Relaxed surfaces of CuInTe2 (I-42d)

Miller indices refer to the conventional cell with roughly a = 6.2 Å, c = 12.3 Å. A slab's termination, or an adsorbate's site, needn't be the most stable one. Unless it was free, the lattice is the bulk crystal's, which may come from another functional.

A (110) slab with O added as an adsorbate (4 Cu, 4 In, 1 O and 8 Te atoms), relaxed in r2SCAN+rVV10 with the first 8 atoms held:
17
Lattice="7.5971 0 0 -2.5367 7.161 0 0 0 21.2156" pbc="T T F"
Te 2.387 6.135 5.818
Te 0.096 2.74 5.889
In 7.22 0.106 6.684
Cu 2.26 3.798 6.669
Te 3.826 2.491 8.127
Cu 1.545 7.047 8.069
In -1.166 3.557 8.256
Te -0.983 6.354 8.478
Te 2.774 6.295 10.255
Cu 0.1 0 10.417
In 2.648 3.475 10.509
Te -0.022 2.563 10.614
O -1.097 7.021 11.872
In 3.545 0.048 12.213
Cu 6.128 3.675 12.341
Te 3.861 2.721 12.928
Te -1.022 5.816 13.536

A (110) slab with O added as an adsorbate (4 Cu, 4 In, 1 O and 8 Te atoms), relaxed in r2SCAN+rVV10 with the first 8 atoms held:
17
Lattice="7.5971 0 0 -2.5367 7.161 0 0 0 21.2156" pbc="T T F"
Te 2.387 6.135 5.818
Te 0.096 2.74 5.889
In 7.22 0.106 6.684
Cu 2.26 3.798 6.669
Te 3.826 2.491 8.127
Cu 1.545 7.047 8.069
In -1.166 3.557 8.256
Te -0.983 6.354 8.478
Te 2.81 6.317 10.184
In 2.623 3.522 10.449
Cu -2.299 7.037 10.537
Te 0.018 2.488 10.562
Cu 6.178 3.688 12.226
In 3.708 0.022 12.251
O -2.079 7.003 12.452
Te 3.891 2.762 12.841
Te -0.954 5.809 13.463

A (110) slab with S added as an adsorbate (4 Cu, 4 In, 1 S and 8 Te atoms), relaxed in r2SCAN+rVV10 with the first 8 atoms held:
17
Lattice="7.5971 0 0 -2.5367 7.161 0 0 0 21.2156" pbc="T T F"
Te 2.387 6.135 5.818
Te 0.096 2.74 5.889
In 7.22 0.106 6.684
Cu 2.26 3.798 6.669
Te 3.826 2.491 8.127
Cu 1.545 7.047 8.069
In -1.166 3.557 8.256
Te -0.983 6.354 8.478
Te 2.688 6.295 10.245
Cu -2.448 7.118 10.414
Te 0.028 2.563 10.629
In 2.717 3.477 10.561
In 3.57 0.01 12.363
Cu -1.197 4.03 12.437
Te -1.762 6.571 12.819
Te 4.104 2.758 12.913
S 0.3 5.155 13.701

A (110) slab with S added as an adsorbate (4 Cu, 4 In, 1 S and 8 Te atoms, net moment 0.2 μB), relaxed in r2SCAN+rVV10 with the first 8 atoms held:
17
Lattice="7.5971 0 0 -2.5367 7.161 0 0 0 21.2156" pbc="T T F"
Te 2.387 6.135 5.818
Te 0.096 2.74 5.889
In 7.22 0.106 6.684
Cu 2.26 3.798 6.669
Te 3.826 2.491 8.127
Cu 1.545 7.047 8.069
In -1.166 3.557 8.256
Te -0.983 6.354 8.478
Te 2.792 6.285 10.125
Te 0.105 2.401 10.542
Cu -2.37 7.002 10.516
In 2.707 3.547 10.824
Cu -0.778 3.935 12.444
In 1.226 6.959 12.384
Te -1.513 6.365 12.795
Te 4.469 2.624 12.854
S 1.275 4.507 13.118

A (001) slab with Te2 beyond the crystal's formula (4 Cu, 4 In and 10 Te atoms), relaxed in r2SCAN+rVV10:
18
Lattice="6.2089 0 0 0 6.2089 0 0 0 26.7332" pbc="T T F"
Te 4.21 0.901 7.225
Te 1.999 5.308 7.225
Cu 0 0 8.708
In 3.104 3.104 8.71
Te 1.259 1.635 10.282
Te 4.95 4.574 10.282
In 3.104 0 11.703
Cu 0 3.104 11.934
Te 4.657 1.691 13.367
Te 1.552 4.518 13.367
Cu 3.104 3.104 14.799
In 0 0 15.03
Te 1.846 1.635 16.451
Te 4.363 4.574 16.451
Cu 3.104 0 18.026
In 0 3.104 18.023
Te 5.103 0.901 19.508
Te 1.106 5.308 19.508

A (001) slab with Cu2Te6 beyond the crystal's formula (10 Cu, 8 In and 22 Te atoms), relaxed in r2SCAN+rVV10:
40
Lattice="6.2089 0 0 0 12.4178 0 0 0 32.9298" pbc="T T F"
Te 2.609 6.543 9.257
Cu 1.141 8.423 10.067
Te 1.553 10.897 10.101
Te 4.873 2.163 10.294
Te 1.022 4.057 10.292
Te 4.722 8.094 10.365
In 6.094 0.048 11.693
Cu 2.883 9.427 11.732
Cu 2.977 3.073 11.798
In 6.047 6.069 11.869
Te 1.638 7.733 13.334
Te 4.305 10.923 13.316
Te 1.661 1.508 13.392
Te 4.185 4.663 13.455
In 6.057 9.319 14.833
In 6.057 3.081 14.869
Cu 2.973 12.387 14.938
Cu 2.937 6.268 14.991
Te 4.491 1.343 16.468
Te 1.387 4.866 16.462
Te 4.522 7.602 16.478
Te 1.418 11.024 16.452
Cu 6.042 12.358 17.939
Cu 6.078 6.24 17.992
In 2.952 3.128 18.061
In 2.953 9.308 18.097
Te 1.081 1.545 19.475
Te 4.765 4.701 19.538
Te 1.2 7.703 19.614
Te 4.743 10.894 19.596
In 2.942 0.14 21.061
Cu 6.082 3.136 21.131
In 2.99 6.161 21.237
Cu 5.987 9.2 21.198
Te 4.126 2.152 22.638
Te 1.768 4.046 22.636
Te 1.618 10.533 22.565
Te 4.657 7.73 22.829
Cu 4.245 10.204 22.863
Te 5.713 12.084 23.673

A (001) slab with In2Te8 beyond the crystal's formula (6 Cu, 8 In and 20 Te atoms), relaxed in r2SCAN+rVV10:
34
Lattice="6.2089 0 0 0 12.4178 0 0 0 26.7332" pbc="T T F"
Te 5.23 3.767 7.039
Te 0.983 8.67 6.994
Te 0.925 1.772 7.224
Te 5.291 10.663 7.201
In 3.104 2.983 8.733
In 3.108 9.439 8.7
Cu 0.007 12.416 8.847
Te 1.597 4.933 10.135
Te 4.606 7.515 10.138
Te 4.606 1.237 10.406
Te 1.603 11.15 10.402
In 0.067 3.162 11.681
In 6.137 9.255 11.725
Cu 3.067 6.265 11.753
Cu 3.136 12.36 12.024
Te 4.497 4.731 13.254
Te 1.7 1.552 13.367
Te 1.716 7.761 13.367
Te 4.497 10.791 13.479
Cu 3.136 3.162 14.709
In 6.137 6.267 15.008
Cu 3.067 9.257 14.98
In 0.067 12.36 15.052
Te 4.606 1.867 16.327
Te 1.603 4.373 16.331
Te 4.606 8.007 16.595
Te 1.597 10.59 16.598
Cu 0.007 3.107 17.886
In 3.104 0.122 18
In 3.108 6.083 18.033
Te 0.925 1.332 19.509
Te 5.291 4.859 19.532
Te 0.983 6.852 19.74
Te 5.23 11.755 19.694

A (001) slab with In2Te8 beyond the crystal's formula (6 Cu, 8 In and 20 Te atoms), relaxed in r2SCAN+rVV10:
34
Lattice="6.2089 0 0 0 12.4178 0 0 0 26.7332" pbc="T T F"
Te 5.278 3.821 7.111
Te 0.94 8.609 7.072
Te 5.281 10.642 7.237
Te 0.934 1.782 7.256
In 3.116 2.999 8.743
In 3.094 9.421 8.721
Cu 0.004 12.411 8.859
Te 1.597 4.938 10.145
Te 4.608 7.508 10.154
Te 4.603 1.239 10.41
Te 1.605 11.151 10.411
In 0.067 3.163 11.681
In 6.138 9.256 11.729
Cu 3.066 6.264 11.767
Cu 3.138 12.364 12.032
Te 4.502 4.729 13.256
Te 1.695 1.552 13.367
Te 1.713 7.761 13.367
Te 4.502 10.793 13.477
Cu 3.138 3.158 14.701
In 6.138 6.266 15.004
Cu 3.066 9.259 14.966
In 0.067 12.36 15.053
Te 4.603 1.866 16.324
Te 1.605 4.371 16.322
Te 4.608 8.014 16.579
Te 1.597 10.584 16.589
Cu 0.004 3.111 17.874
In 3.116 0.106 17.99
In 3.094 6.102 18.012
Te 0.934 1.323 19.477
Te 5.281 4.88 19.496
Te 5.278 11.701 19.622
Te 0.94 6.913 19.661

A (001) slab with Cu2Te4 beyond the crystal's formula (10 Cu, 8 In and 20 Te atoms, net moment 0.1 μB), relaxed in r2SCAN+rVV10:
38
Lattice="6.2089 0 0 0 12.4178 0 0 0 29.8315" pbc="T T F"
Te 4.823 10.463 8.631
Te 1.856 1.433 8.673
Te 3.955 5.104 8.791
Te 2.154 7.304 8.811
Cu 2.8 11.65 9.487
In 6.143 0.023 10.075
Cu 2.967 3.154 10.241
In 6.167 6.185 10.262
Cu 3.225 9.251 10.255
Te 4.655 1.807 11.751
Te 1.582 10.636 11.754
Te 1.431 4.385 11.892
Te 4.745 7.995 11.907
In 3.072 6.195 13.308
In 3.157 12.41 13.289
Cu 6.131 3.033 13.435
Cu 0.078 9.331 13.413
Te 1.395 1.524 14.893
Te 4.815 4.657 14.916
Te 1.395 7.789 14.939
Te 4.899 10.866 14.916
Cu 6.131 6.28 16.396
Cu 0.078 12.4 16.419
In 3.072 3.118 16.523
In 3.157 9.321 16.542
Te 4.745 1.318 17.925
Te 1.431 4.928 17.94
Te 4.655 7.506 18.08
Te 1.582 11.095 18.077
Cu 3.225 0.062 19.577
In 6.167 3.128 19.569
Cu 2.967 6.159 19.59
In 6.143 9.29 19.756
Cu 2.8 10.081 20.345
Te 2.154 2.009 21.021
Te 3.955 4.209 21.04
Te 1.856 7.881 21.158
Te 4.823 11.268 21.201

A (001) slab with Te8 beyond the crystal's formula (8 Cu, 8 In and 24 Te atoms), relaxed in r2SCAN+rVV10:
40
Lattice="6.2089 0 0 0 12.4178 0 0 0 32.9298" pbc="T T F"
Te 1.312 0.371 8.149
Te 4.915 12.02 8.152
Te 4.025 5.124 10.267
Te 2.156 7.299 10.267
Te 1.181 2.074 10.373
Te 5.042 10.331 10.386
Cu 3.057 3.296 11.804
In 6.195 6.207 11.783
Cu 3.149 9.119 11.791
In 0.01 0 11.885
Te 4.563 1.796 13.319
Te 1.676 10.633 13.317
Te 1.411 4.404 13.431
Te 4.769 8.006 13.434
In 3.073 6.213 14.855
Cu 0.124 9.384 14.917
In 3.137 12.414 14.928
Cu 6.09 3.035 14.968
Te 1.349 1.538 16.46
Te 4.793 4.657 16.465
Te 1.349 7.775 16.47
Te 4.928 10.866 16.465
Cu 6.09 6.278 17.962
In 3.137 9.317 18.002
Cu 0.124 12.347 18.012
In 3.073 3.101 18.074
Te 4.769 1.308 19.495
Te 1.411 4.909 19.499
Te 4.563 7.518 19.611
Te 1.676 11.098 19.613
In 0.01 9.313 21.044
Cu 3.149 0.195 21.138
In 6.195 3.106 21.147
Cu 3.057 6.017 21.126
Te 5.042 11.4 22.544
Te 1.181 7.24 22.557
Te 2.156 2.014 22.663
Te 4.025 4.189 22.663
Te 1.312 8.942 24.781
Te 4.915 9.712 24.777

A (102) slab (10 Cu, 10 In and 20 Te atoms), relaxed in r2SCAN+rVV10:
40
Lattice="6.2089 0 0 0 17.5441 0 0 0 23.4128" pbc="T T F"
Te 1.548 4.493 7.129
Te 1.664 8.738 7.07
Te 1.436 12.903 7.117
Te 1.406 17.464 7.139
Cu 2.697 6.603 7.869
Cu 2.724 10.881 7.877
In 2.75 2.165 8.005
In 2.699 15.115 7.961
Te 4.803 11.153 9.286
In 0.188 8.818 9.37
Cu 0.266 13.165 9.397
Cu 0.194 17.464 9.427
In 0.059 4.518 9.531
Te 4.969 15.31 9.549
Te 4.524 6.675 9.581
Te 4.89 2.019 9.712
Te 1.633 0.087 11.568
Cu 3.178 2.15 11.633
In 3.262 10.972 11.59
Te 1.869 4.382 11.706
Te 1.465 13.154 11.706
Cu 3.178 6.614 11.78
Te 1.633 8.676 11.845
In 3.262 15.335 11.822
Te 4.89 6.744 13.701
Te 4.524 2.088 13.832
In 0.059 4.246 13.882
Te 4.969 10.998 13.864
Cu 0.194 8.843 13.986
Cu 0.266 13.142 14.016
In 0.188 17.49 14.043
Te 4.803 15.155 14.126
In 2.75 6.599 15.408
Cu 2.697 2.16 15.544
In 2.699 11.193 15.451
Cu 2.724 15.426 15.536
Te 1.664 0.026 16.343
Te 1.548 4.271 16.283
Te 1.406 8.844 16.274
Te 1.436 13.404 16.296

A (001) slab (12 Cu, 12 In and 24 Te atoms), relaxed in r2SCAN+rVV10:
48
Lattice="6.2089 0 0 0 12.4178 0 0 0 32.9298" pbc="T T F"
Te 2.063 4.044 7.237
Te 3.944 1.859 7.29
In 6.11 2.995 8.818
In 1.281 10.668 8.761
Cu 3.245 0.276 9.126
Cu 2.662 5.59 9.086
Te 1.673 7.753 9.966
Te 4.615 10.796 10.104
Te 4.543 4.651 10.448
Te 1.556 1.501 10.543
Cu 3.077 9.234 11.559
In 0.107 6.374 11.802
Cu 3.054 3.125 11.892
In 5.973 12.308 12.007
Te 4.608 8.029 13.3
Te 1.574 10.575 13.287
Te 1.51 4.506 13.399
Te 4.533 1.764 13.478
Cu 6.154 3.14 14.921
In 3.116 6.252 14.906
Cu 6.206 9.294 14.869
In 2.998 12.353 14.961
Te 4.849 10.827 16.44
Te 1.248 1.552 16.465
Te 4.849 4.696 16.489
Te 1.316 7.761 16.465
In 2.998 3.169 17.969
In 3.116 9.27 18.024
Cu 6.154 12.383 18.009
Cu 6.206 6.228 18.061
Te 4.533 1.341 19.452
Te 1.51 11.016 19.531
Te 1.574 4.947 19.643
Te 4.608 7.494 19.63
In 5.973 3.215 20.923
Cu 3.054 12.398 21.038
In 0.107 9.148 21.127
Cu 3.077 6.288 21.371
Te 1.556 1.604 22.387
Te 4.543 10.872 22.482
Te 4.615 4.727 22.826
Te 1.673 7.769 22.964
Cu 3.245 2.829 23.804
Cu 2.662 9.932 23.844
In 6.11 0.11 24.111
In 1.281 4.855 24.169
Te 3.944 1.246 25.64
Te 2.063 11.478 25.693

A (110) slab (10 Cu, 10 In and 20 Te atoms), relaxed in r2SCAN+rVV10 with the first 16 atoms held:
40
Lattice="7.5943 0 0 -2.518 7.1647 0 0 0 34.3977" pbc="T T F"
Te 2.63 6.392 13.756
Cu 0 0 13.906
In 2.538 3.582 13.906
Te -0.082 2.564 14.057
Te -1.341 6.146 15.951
In 3.797 0 16.101
Cu -1.259 3.582 16.101
Te 3.889 2.81 16.252
Te 0.092 2.81 18.146
In 0 0 18.296
Cu 2.538 3.582 18.296
Te 2.456 6.146 18.447
Te 3.715 2.564 20.341
Cu 3.797 0 20.492
In -1.259 3.582 20.492
Te -1.167 6.392 20.642
Te 3.802 2.97 7.097
Te -1.365 6.247 7.163
In 3.467 0.43 7.947
Cu 5.97 3.853 7.951
Cu 2.658 3.443 9.341
Te 0.132 2.797 9.393
In 5.017 7.155 9.52
Te 2.449 6.048 9.698
Te 3.73 2.574 11.54
In -1.242 3.594 11.715
Cu 1.276 7.164 11.704
Te -1.179 6.402 11.858
Te 2.618 6.402 22.539
In 2.555 3.594 22.683
Cu 5.073 7.164 22.694
Te -0.067 2.574 22.857
Te -1.348 6.048 24.7
In 1.22 7.155 24.877
Te 3.929 2.797 25.005
Cu -1.139 3.443 25.056
Cu 2.173 3.853 26.447
In 7.264 0.43 26.45
Te 2.432 6.247 27.235
Te 0.005 2.97 27.3
